Relaxed structures: Ga(010) on W2C(111) (ζ-Fe2N structure)

The metal film is strained to fit the substrate, and the learned potential PET-MAD placed it. DFT then relaxed the substrate's upper half and the film's two nearest planes, with the rest of the film rigid.

The strained film alone (96 Ga atoms), relaxed in r2SCAN+rVV10:
96
Lattice="-10.1765 6.9967 0 -10.8613 -6.9967 0 0 0 30.0311" pbc="T T F"
Ga -5.607 -0.322 14.485
Ga -18.932 0.851 14.464
Ga -7.988 -1.493 14.593
Ga -6.8 4.169 14.638
Ga -9.312 -3.691 14.724
Ga -12.469 1.124 14.813
Ga -4.838 2.25 14.831
Ga -11.367 4.028 14.813
Ga -8.706 2.26 14.945
Ga -10.11 0.06 15.023
Ga -2.325 1.511 15.14
Ga -3.7 -1.925 15.27
Ga -16.56 0.427 15.35
Ga -9.848 6.167 15.315
Ga -11.66 -3.384 15.629
Ga -15.55 2.847 16.306
Ga -14.252 0.406 16.733
Ga -14.009 -3.363 16.847
Ga -16.135 -1.85 16.798
Ga -11.983 -1.023 16.799
Ga -8.043 0.142 16.846
Ga -10.863 -5.66 16.883
Ga -7.923 -4.538 16.887
Ga -6.018 -1.649 16.922
Ga -1.869 -0.695 16.875
Ga -18.57 -0.46 16.896
Ga -4.277 0.534 16.9
Ga -10.602 2.038 16.941
Ga -6.637 2.444 16.851
Ga -13.01 3.056 16.938
Ga -8.94 4.145 16.891
Ga -9.511 -2.157 17.012
Ga -11.194 -5.003 19.339
Ga -7.206 -4.129 19.339
Ga -13.551 -3.998 19.339
Ga -9.563 -3.123 19.339
Ga -5.576 -2.249 19.339
Ga -16.282 -1.505 19.339
Ga -12.294 -0.63 19.339
Ga -18.639 -0.499 19.339
Ga -8.307 0.244 19.339
Ga -14.651 0.375 19.339
Ga -4.32 1.119 19.339
Ga -10.664 1.25 19.339
Ga -6.677 2.124 19.339
Ga -13.395 3.743 19.339
Ga -9.408 4.617 19.339
Ga -11.765 5.623 19.339
Ga -9.013 -5.31 20.764
Ga -11.744 -2.817 20.764
Ga -7.757 -1.942 20.764
Ga -14.101 -1.811 20.764
Ga -3.769 -1.068 20.764
Ga -10.114 -0.937 20.764
Ga -6.126 -0.062 20.764
Ga -16.832 0.681 20.764
Ga -2.139 0.812 20.764
Ga -12.845 1.556 20.764
Ga -8.857 2.431 20.764
Ga -15.202 2.562 20.764
Ga -4.87 3.305 20.764
Ga -11.214 3.436 20.764
Ga -7.227 4.311 20.764
Ga -9.958 6.803 20.764
Ga -9.2 -4.566 23.121
Ga -11.557 -3.56 23.121
Ga -7.569 -2.686 23.121
Ga -3.582 -1.811 23.121
Ga -14.288 -1.068 23.121
Ga -10.301 -0.193 23.121
Ga -16.645 -0.062 23.121
Ga -6.313 0.681 23.121
Ga -12.658 0.812 23.121
Ga -2.326 1.556 23.121
Ga -8.67 1.687 23.121
Ga -4.683 2.562 23.121
Ga -15.389 3.305 23.121
Ga -11.402 4.18 23.121
Ga -7.414 5.054 23.121
Ga -9.771 6.06 23.121
Ga -11.006 -5.747 24.546
Ga -13.738 -3.254 24.546
Ga -9.75 -2.38 24.546
Ga -16.095 -2.249 24.546
Ga -5.763 -1.505 24.546
Ga -12.107 -1.374 24.546
Ga -1.776 -0.631 24.546
Ga -8.12 -0.499 24.546
Ga -18.826 0.244 24.546
Ga -4.132 0.375 24.546
Ga -14.839 1.119 24.546
Ga -10.851 1.993 24.546
Ga -17.195 2.124 24.546
Ga -6.864 2.868 24.546
Ga -13.208 2.999 24.546
Ga -9.221 3.873 24.546

The substrate's slab alone (36 C and 72 W atoms), relaxed in r2SCAN+rVV10:
108
Lattice="-10.1765 6.9967 0 -10.8613 -6.9967 0 0 0 30.0311" pbc="T T F"
C -17.311 -2.426 5.5
C -10.298 -2.426 5.5
C -13.462 4.571 5.5
W -17.538 -0.291 5.623
W -10.526 -0.291 5.623
W -3.513 -0.291 5.623
C -18.834 1.266 5.622
C -11.822 1.266 5.622
C -4.809 1.266 5.622
W -15.232 -2.286 5.773
W -8.219 -2.286 5.773
W -11.383 4.711 5.773
W -12.291 -2.539 6.158
W -5.278 -2.539 6.158
W -8.442 4.457 6.158
C -12.141 -4.617 6.342
C -13.76 -0.995 6.308
C -6.747 -0.995 6.308
C -15.304 2.38 6.342
C -8.292 2.38 6.342
C -9.911 6.001 6.308
W -10.042 -4.396 6.373
W -13.206 2.601 6.373
W -6.193 2.601 6.373
W -14.212 -4.628 6.717
W -7.199 -4.628 6.717
W -10.363 2.369 6.717
W -15.243 0.372 6.924
W -8.231 0.372 6.924
W -1.218 0.372 6.924
W -19.361 0.063 7.44
W -12.348 0.063 7.44
W -5.336 0.063 7.44
W -17.068 -1.857 7.73
W -10.055 -1.857 7.73
W -3.042 -1.857 7.73
W -14.243 -2.066 8.267
W -7.23 -2.066 8.267
W -10.394 4.931 8.267
W -12.014 -3.974 8.517
W -15.178 3.022 8.517
W -8.165 3.022 8.517
C -14.095 -4.141 8.732
C -7.083 -4.141 8.732
C -15.679 -0.592 8.719
C -8.666 -0.592 8.719
C -1.654 -0.592 8.719
C -10.246 2.855 8.732
W -9.164 -4.27 8.983
W -12.328 2.727 8.983
W -5.315 2.727 8.983
W -17.092 0.824 9.302
W -10.08 0.824 9.302
W -3.067 0.824 9.302
C -10.584 -2.795 9.532
C -19.178 0.703 9.532
C -12.166 0.703 9.532
C -5.153 0.703 9.532
C -13.748 4.201 9.532
C -6.735 4.201 9.532
W -11.091 -6.431 9.736
W -14.255 0.566 9.736
W -7.242 0.566 9.736
W -12.039 -1.367 10.057
W -5.026 -1.367 10.057
W -8.19 5.63 10.057
W -16.11 -1.698 10.501
W -9.097 -1.698 10.501
W -12.261 5.298 10.501
W -13.904 -3.448 10.735
W -6.891 -3.447 10.735
W -10.055 3.549 10.735
W -11.123 -3.797 11.274
W -14.287 3.199 11.274
W -7.274 3.199 11.274
W -19.023 1.277 11.575
W -12.01 1.277 11.575
W -4.997 1.277 11.575
C -10.945 -5.906 11.739
C -14.109 1.09 11.739
C -7.096 1.09 11.739
W -16.236 0.985 11.977
W -9.224 0.985 11.977
W -2.211 0.985 11.977
W -13.946 -0.986 12.227
W -6.933 -0.986 12.227
W -10.097 6.01 12.227
W -18.163 -1.239 12.555
W -11.15 -1.239 12.555
W -4.137 -1.239 12.555
C -16.052 -0.969 12.637
C -9.039 -0.969 12.637
C -2.026 -0.969 12.637
C -7.458 -4.595 12.689
C -10.622 2.402 12.689
C -3.609 2.401 12.689
W -15.902 -3.049 12.846
W -8.889 -3.049 12.846
W -12.053 3.948 12.846
W -12.993 -3.306 13.254
W -5.98 -3.306 13.254
W -9.144 3.691 13.254
C -10.898 -3.097 13.54
C -14.062 3.9 13.54
C -7.05 3.9 13.54
W -10.783 -5.099 13.555
W -13.947 1.897 13.555
W -6.934 1.897 13.555

The strained film alone (96 Ga atoms), relaxed in r2SCAN+rVV10:
96
Lattice="-10.1765 6.9967 0 -10.8613 -6.9967 0 0 0 30.0311" pbc="T T F"
Ga -13.637 -5.086 15.285
Ga -9.65 -4.211 15.285
Ga -5.662 -3.337 15.285
Ga -12.046 -2.973 15.269
Ga -8.059 -2.098 15.269
Ga -18.726 -1.588 15.285
Ga -4.071 -1.224 15.269
Ga -14.738 -0.713 15.285
Ga -10.751 0.162 15.285
Ga -17.134 0.526 15.269
Ga -6.763 1.036 15.285
Ga -13.147 1.4 15.269
Ga -9.16 2.275 15.269
Ga -5.172 3.149 15.269
Ga -11.852 4.535 15.285
Ga -10.26 6.648 15.269
Ga -11.494 -5.152 17.052
Ga -7.507 -4.278 17.052
Ga -14.193 -2.921 17.051
Ga -10.205 -2.047 17.051
Ga -16.582 -1.654 17.052
Ga -6.218 -1.172 17.051
Ga -12.595 -0.779 17.052
Ga -2.231 -0.298 17.051
Ga -8.608 0.095 17.052
Ga -19.281 0.577 17.051
Ga -4.62 0.97 17.052
Ga -15.294 1.452 17.051
Ga -11.306 2.326 17.051
Ga -7.319 3.201 17.051
Ga -13.696 3.593 17.052
Ga -9.708 4.468 17.052
Ga -11.666 -4.529 19.511
Ga -7.679 -3.655 19.511
Ga -14.023 -3.524 19.511
Ga -10.036 -2.649 19.511
Ga -6.048 -1.774 19.511
Ga -16.754 -1.031 19.511
Ga -2.061 -0.9 19.511
Ga -12.767 -0.156 19.511
Ga -19.111 -0.025 19.511
Ga -8.78 0.718 19.511
Ga -15.124 0.849 19.511
Ga -4.792 1.593 19.511
Ga -11.137 1.724 19.511
Ga -7.149 2.599 19.511
Ga -13.868 4.217 19.511
Ga -9.88 5.091 19.511
Ga -11.116 -6.716 20.936
Ga -9.485 -4.835 20.936
Ga -16.204 -3.217 20.936
Ga -12.217 -2.343 20.936
Ga -8.229 -1.468 20.936
Ga -14.574 -1.337 20.936
Ga -4.242 -0.594 20.936
Ga -10.586 -0.463 20.936
Ga -6.599 0.412 20.936
Ga -17.305 1.156 20.936
Ga -2.611 1.287 20.936
Ga -13.317 2.03 20.936
Ga -9.33 2.905 20.936
Ga -15.674 3.036 20.936
Ga -11.687 3.91 20.936
Ga -7.7 4.785 20.936
Ga -13.66 -4.966 23.293
Ga -9.673 -4.092 23.293
Ga -5.685 -3.217 23.293
Ga -12.029 -3.086 23.293
Ga -8.042 -2.212 23.293
Ga -18.748 -1.468 23.293
Ga -4.055 -1.337 23.293
Ga -14.761 -0.594 23.293
Ga -10.773 0.281 23.293
Ga -17.118 0.412 23.293
Ga -6.786 1.156 23.293
Ga -13.13 1.287 23.293
Ga -9.143 2.161 23.293
Ga -5.155 3.036 23.293
Ga -11.874 4.654 23.293
Ga -10.244 6.534 23.293
Ga -11.479 -5.273 24.717
Ga -7.492 -4.398 24.717
Ga -14.21 -2.78 24.717
Ga -10.223 -1.906 24.717
Ga -16.567 -1.774 24.717
Ga -6.236 -1.031 24.717
Ga -12.58 -0.9 24.717
Ga -2.248 -0.156 24.717
Ga -8.592 -0.025 24.717
Ga -19.299 0.718 24.717
Ga -4.605 0.849 24.717
Ga -15.311 1.593 24.717
Ga -11.324 2.467 24.717
Ga -7.336 3.342 24.717
Ga -13.681 3.473 24.717
Ga -9.693 4.348 24.717
